Relaxed structures: Fm-3m BaSe(100) on P-4m2 Ga2AsP(100) [zincblende (110)]

5 cells of BaSe(100) on 5 of Ga2AsP(100), with [001] along [011]; the film is strained by +4.3% and −4.5% in the plane and +0.3% along its normal. The learned potential PET-MAD placed the film on the substrate, for up to three pairs of terminations. DFT then relaxed up to 6 Å on each side of the interface, with the rest of the substrate held and the rest of the film rigid, and the same atoms of each slab alone.

The interface (30 As, 30 Ba, 60 Ga, 30 P and 30 Se atoms), relaxed in r2SCAN+rVV10:
180
Lattice="3.9122 5.5611 0 -11.7367 11.1223 0 0 0 56" pbc="T T F"
As 0 0.17 7.354
As -3.912 5.731 7.354
As 0 5.731 7.354
As -7.824 11.292 7.354
As -3.912 11.292 7.354
Ga -1.956 4.547 8.09
Ga 1.956 4.547 8.09
Ga -9.781 10.108 8.09
Ga -5.869 10.108 8.09
Ga -1.956 10.108 8.09
Ga 0.007 1.435 9.476
Ga -3.906 6.996 9.476
Ga 0.007 6.996 9.476
Ga -7.818 12.557 9.476
Ga -3.906 12.557 9.476
P -1.951 2.784 9.623
P -5.863 8.345 9.623
P -1.951 8.345 9.623
P -9.775 13.906 9.623
P -5.863 13.906 9.623
As 0.004 0.038 11.516
As -3.908 5.599 11.516
As 0.004 5.599 11.516
As -7.821 11.16 11.516
As -3.908 11.16 11.516
Ga -1.952 4.15 11.574
Ga 1.96 4.15 11.574
Ga -9.776 9.711 11.574
Ga -5.864 9.711 11.574
Ga -1.952 9.711 11.574
Ga 0 1.439 13.501
P -1.956 2.781 13.501
P 1.956 2.781 13.501
Ga -3.912 7 13.501
Ga 0 7 13.501
P -5.868 8.342 13.501
P -1.956 8.342 13.501
Ga -7.824 12.561 13.501
Ga -3.912 12.561 13.501
P -5.868 13.903 13.501
As 0 0 15.457
Ga -1.956 4.122 15.457
Ga 1.956 4.122 15.457
As -3.912 5.561 15.457
As 0 5.561 15.457
Ga -9.781 9.683 15.457
Ga -5.868 9.683 15.457
Ga -1.956 9.683 15.457
As -7.824 11.122 15.457
As -3.912 11.122 15.457
Ga 0 1.439 17.413
P -1.956 2.781 17.413
P 1.956 2.781 17.413
Ga -3.912 7 17.413
Ga 0 7 17.413
P -5.868 8.342 17.413
P -1.956 8.342 17.413
Ga -7.824 12.561 17.413
Ga -3.912 12.561 17.413
P -5.868 13.903 17.413
As 0 0 19.369
Ga -1.956 4.122 19.369
Ga 1.956 4.122 19.369
As -3.912 5.561 19.369
As 0 5.561 19.369
Ga -9.781 9.683 19.369
Ga -5.868 9.683 19.369
Ga -1.956 9.683 19.369
As -7.824 11.122 19.369
As -3.912 11.122 19.369
Ga 0 1.439 21.326
P -1.956 2.781 21.326
P 1.956 2.781 21.326
Ga -3.912 7 21.326
Ga 0 7 21.326
P -5.868 8.342 21.326
P -1.956 8.342 21.326
Ga -7.824 12.561 21.326
Ga -3.912 12.561 21.326
P -5.868 13.903 21.326
As 0 0 23.282
Ga -1.956 4.122 23.282
Ga 1.956 4.122 23.282
As -3.912 5.561 23.282
As 0 5.561 23.282
Ga -9.781 9.683 23.282
Ga -5.868 9.683 23.282
Ga -1.956 9.683 23.282
As -7.824 11.122 23.282
As -3.912 11.122 23.282
Ga -0.033 1.469 25.194
P -1.968 2.837 25.246
P 1.936 2.783 25.221
Ga -0.006 7.046 25.214
P -5.863 8.302 25.202
Ga -7.847 12.552 25.22
P -5.869 13.85 25.189
Ga -3.89 6.984 25.313
P -1.956 8.387 25.263
Ga -3.903 12.503 25.308
Ga -9.808 9.604 27.129
As -7.837 11.001 27.111
As -7.837 16.603 27.084
Ga 1.924 4.103 27.197
Ga -1.982 4.215 27.208
As 0.017 5.598 27.199
Ga -5.848 9.604 27.156
Ga -1.916 9.747 27.24
As -3.941 11.108 27.344
As -3.906 5.685 27.419
Ga 0.024 1.762 28.54
Ga 0.107 7.429 28.746
Ga -7.895 12.78 28.656
P -6.005 14.023 29.148
P 1.941 2.851 29.201
P -1.82 2.962 29.226
P -5.998 8.475 29.164
P -1.848 8.539 29.281
Ga -4.065 12.7 29.27
Ga -3.929 7.408 29.373
Se -4.492 12.159 31.745
Se -3.955 7.463 31.986
Ba -6.604 9.536 32.075
Ba -1.845 10.333 32.067
Ba -7.364 14.136 32.1
Ba -0.23 1.871 32.213
Ba -1.053 6.049 32.183
Se -9.193 11.32 32.184
Se 1.749 4.723 32.344
Se -3.072 3.296 32.433
Ba -3.836 7.723 35.433
Se -6.504 9.474 35.381
Se -1.928 10.522 35.398
Ba -9.239 11.214 35.429
Ba -4.57 12.267 35.423
Se -7.242 13.973 35.418
Se -0.218 1.762 35.487
Ba -3.03 3.33 35.525
Ba 1.722 4.537 35.496
Se -1.098 6.125 35.457
Ba -0.269 1.698 38.754
Se -3.008 3.366 38.754
Se 1.687 4.479 38.754
Ba -1.052 6.147 38.754
Se -3.79 7.815 38.754
Ba -6.529 9.484 38.754
Ba -1.834 10.596 38.754
Se -9.268 11.152 38.754
Se -4.573 12.264 38.754
Ba -7.311 13.933 38.754
Se -0.269 1.698 42.068
Ba -3.008 3.366 42.068
Ba 1.687 4.479 42.068
Se -1.052 6.147 42.068
Ba -3.79 7.815 42.068
Se -6.529 9.484 42.068
Se -1.834 10.596 42.068
Ba -9.268 11.152 42.068
Ba -4.573 12.264 42.068
Se -7.311 13.933 42.068
Ba -0.267 1.702 45.386
Se -3.009 3.364 45.381
Se 1.686 4.476 45.381
Ba -1.049 6.151 45.386
Se -3.791 7.813 45.381
Ba -6.527 9.488 45.386
Ba -1.832 10.6 45.386
Se -9.269 11.15 45.381
Se -4.574 12.262 45.381
Ba -7.309 13.937 45.386
Se -0.271 1.694 48.642
Ba -3.01 3.363 48.617
Ba 1.685 4.475 48.617
Se -1.053 6.143 48.642
Ba -3.792 7.812 48.617
Se -6.53 9.48 48.642
Se -1.836 10.592 48.642
Ba -9.27 11.149 48.617
Ba -4.575 12.261 48.617
Se -7.313 13.929 48.642

The strained slab of Fm-3m BaSe(100) alone (30 Ba and 30 Se atoms), relaxed in r2SCAN+rVV10:
60
Lattice="3.9122 5.5611 0 -11.7367 11.1223 0 0 0 30.24" pbc="T T F"
Ba -0.277 1.707 6.911
Se -3.013 3.376 6.887
Se 1.68 4.487 6.887
Ba -1.058 6.156 6.913
Se -3.798 7.821 6.887
Ba -6.534 9.495 6.912
Ba -1.836 10.612 6.911
Se -9.273 11.163 6.886
Se -4.58 12.274 6.889
Ba -7.32 13.94 6.911
Ba -3.014 3.378 10.146
Ba 1.681 4.49 10.145
Ba -3.796 7.827 10.144
Se -1.839 10.61 10.15
Ba -9.273 11.164 10.145
Ba -4.578 12.276 10.145
Se -7.317 13.944 10.15
Se -0.276 1.71 10.15
Se -1.057 6.159 10.151
Se -6.534 9.496 10.151
Ba -0.274 1.71 13.466
Se -3.013 3.378 13.466
Se 1.682 4.491 13.466
Ba -1.057 6.159 13.466
Se -3.795 7.827 13.466
Ba -6.534 9.496 13.466
Ba -1.839 10.608 13.466
Se -9.272 11.164 13.466
Se -4.578 12.276 13.466
Ba -7.316 13.945 13.466
Se -0.274 1.71 16.779
Ba -3.013 3.378 16.779
Ba 1.682 4.491 16.779
Se -1.057 6.159 16.779
Ba -3.795 7.827 16.779
Se -6.534 9.496 16.779
Se -1.839 10.608 16.779
Ba -9.272 11.164 16.779
Ba -4.578 12.276 16.779
Se -7.316 13.945 16.779
Ba -0.272 1.715 20.098
Se -3.014 3.376 20.093
Se 1.681 4.488 20.093
Ba -1.054 6.163 20.098
Se -3.796 7.825 20.093
Ba -6.531 9.5 20.098
Ba -1.837 10.612 20.098
Se -9.273 11.162 20.093
Se -4.579 12.274 20.093
Ba -7.314 13.949 20.098
Ba -3.015 3.375 23.329
Ba 1.68 4.487 23.329
Ba -3.797 7.824 23.329
Ba -9.274 11.161 23.329
Ba -4.58 12.273 23.329
Se -0.276 1.706 23.354
Se -1.058 6.155 23.354
Se -6.535 9.492 23.354
Se -1.84 10.604 23.354
Se -7.317 13.941 23.354

The interface (30 As, 30 Ba, 60 Ga, 30 P and 30 Se atoms), relaxed in r2SCAN+rVV10:
180
Lattice="3.9122 5.5611 0 -11.7367 11.1223 0 0 0 56" pbc="T T F"
P -1.956 2.947 7.186
P 1.956 2.947 7.186
P -5.868 8.508 7.186
P -1.956 8.508 7.186
P -5.868 14.069 7.186
Ga -0.001 1.808 7.727
Ga -3.914 7.369 7.727
Ga -0.001 7.369 7.727
Ga -7.826 12.93 7.727
Ga -3.914 12.93 7.727
Ga -1.951 4.116 9.254
Ga 1.962 4.116 9.254
As -3.908 5.553 9.297
As 0.005 5.553 9.297
Ga -9.775 9.678 9.254
Ga -5.863 9.678 9.254
Ga -1.951 9.678 9.254
As -7.82 11.114 9.297
As -3.907 11.114 9.297
As -7.82 16.675 9.297
Ga 0.002 1.444 11.268
P -1.955 2.796 11.254
P 1.958 2.796 11.254
Ga -3.91 7.005 11.268
Ga 0.002 7.005 11.268
P -5.867 8.357 11.254
P -1.955 8.357 11.254
Ga -7.823 12.566 11.268
Ga -3.91 12.566 11.268
P -5.867 13.918 11.254
As 0 0 13.215
Ga -1.956 4.122 13.215
Ga 1.956 4.122 13.215
As -3.912 5.561 13.215
As 0 5.561 13.215
Ga -9.781 9.683 13.215
Ga -5.868 9.683 13.215
Ga -1.956 9.683 13.215
As -7.824 11.122 13.215
As -3.912 11.122 13.215
Ga 0 1.439 15.171
P -1.956 2.781 15.171
P 1.956 2.781 15.171
Ga -3.912 7 15.171
Ga 0 7 15.171
P -5.868 8.342 15.171
P -1.956 8.342 15.171
Ga -7.824 12.561 15.171
Ga -3.912 12.561 15.171
P -5.868 13.903 15.171
As 0 0 17.128
Ga -1.956 4.122 17.128
Ga 1.956 4.122 17.128
As -3.912 5.561 17.128
As 0 5.561 17.128
Ga -9.781 9.683 17.128
Ga -5.868 9.683 17.128
Ga -1.956 9.683 17.128
As -7.824 11.122 17.128
As -3.912 11.122 17.128
Ga 0 1.439 19.084
P -1.956 2.781 19.084
P 1.956 2.781 19.084
Ga -3.912 7 19.084
Ga 0 7 19.084
P -5.868 8.342 19.084
P -1.956 8.342 19.084
Ga -7.824 12.561 19.084
Ga -3.912 12.561 19.084
P -5.868 13.903 19.084
As 0 0 21.04
Ga -1.956 4.122 21.04
Ga 1.956 4.122 21.04
As -3.912 5.561 21.04
As 0 5.561 21.04
Ga -9.781 9.683 21.04
Ga -5.868 9.683 21.04
Ga -1.956 9.683 21.04
As -7.824 11.122 21.04
As -3.912 11.122 21.04
Ga 0 1.439 22.996
P -1.956 2.781 22.996
P 1.956 2.781 22.996
Ga -3.912 7 22.996
Ga 0 7 22.996
P -5.868 8.342 22.996
P -1.956 8.342 22.996
Ga -7.824 12.561 22.996
Ga -3.912 12.561 22.996
P -5.868 13.903 22.996
Ga -1.971 4.15 24.91
Ga 1.944 4.12 24.94
Ga -5.871 9.71 24.932
Ga -1.964 9.722 24.91
As -3.923 5.609 24.986
As -0.007 5.581 24.977
As 3.906 5.56 24.966
Ga -9.785 9.681 24.952
As -7.833 11.145 24.994
As -3.921 11.17 24.995
P -1.979 2.75 26.829
P 1.923 2.741 26.899
P -5.869 8.384 26.917
P -1.962 8.356 26.852
P -5.889 13.91 26.949
Ga -0.048 1.392 26.978
Ga -3.912 7.021 27.016
Ga -0.033 6.984 27.002
Ga -7.839 12.53 27.032
Ga -3.904 12.582 27.023
Ga -1.968 4.506 28.327
Ga 1.879 4.485 28.447
Ga -1.931 10.098 28.379
Ga -5.848 10.114 28.5
Ga -9.828 10.081 28.55
As -0.084 0.168 29.11
As -3.887 5.715 29.099
As -0.055 5.724 29.115
As -7.843 11.285 29.193
As -3.867 11.314 29.152
Se 0.562 3.821 32.188
Ba -2.168 5.64 32.227
Ba 2.477 6.646 32.211
Se -0.214 8.429 32.225
Se -4.911 7.326 32.335
Ba -7.679 8.844 32.32
Se -10.435 10.419 32.263
Ba -8.462 13.238 32.258
Ba -2.968 10.069 32.356
Se -5.737 11.632 32.392
Ba 0.533 3.88 35.51
Se -2.177 5.583 35.52
Se 2.488 6.66 35.508
Ba -0.223 8.364 35.523
Ba -10.44 10.53 35.54
Se -8.492 13.311 35.539
Ba -4.921 7.25 35.567
Se -7.691 8.882 35.566
Se -2.961 10.032 35.583
Ba -5.737 11.664 35.587
Se 0.537 3.889 38.855
Ba -2.202 5.557 38.855
Ba 2.493 6.669 38.855
Se -4.941 7.226 38.855
Se -0.246 8.338 38.855
Ba -7.679 8.894 38.855
Ba -2.984 10.006 38.855
Se -10.418 10.562 38.855
Se -5.723 11.674 38.855
Ba -8.461 13.343 38.855
Ba 0.537 3.889 42.169
Se -2.202 5.557 42.169
Se 2.493 6.669 42.169
Ba -4.941 7.226 42.169
Ba -0.246 8.338 42.169
Se -7.679 8.894 42.169
Se -2.984 10.006 42.169
Ba -10.418 10.562 42.169
Ba -5.723 11.674 42.169
Se -8.461 13.343 42.169
Se 0.535 3.886 45.483
Ba -2.2 5.562 45.487
Ba 2.495 6.674 45.487
Se -4.942 7.223 45.483
Se -0.247 8.335 45.483
Ba -7.677 8.898 45.487
Ba -2.982 10.011 45.487
Se -10.419 10.56 45.483
Se -5.724 11.672 45.483
Ba -8.459 13.347 45.487
Ba 0.535 3.885 48.718
Se -2.203 5.553 48.743
Se 2.491 6.666 48.743
Ba -4.943 7.222 48.718
Ba -0.248 8.334 48.718
Se -7.681 8.89 48.743
Se -2.986 10.002 48.743
Ba -10.42 10.559 48.718
Ba -5.725 11.671 48.718
Se -8.463 13.339 48.743
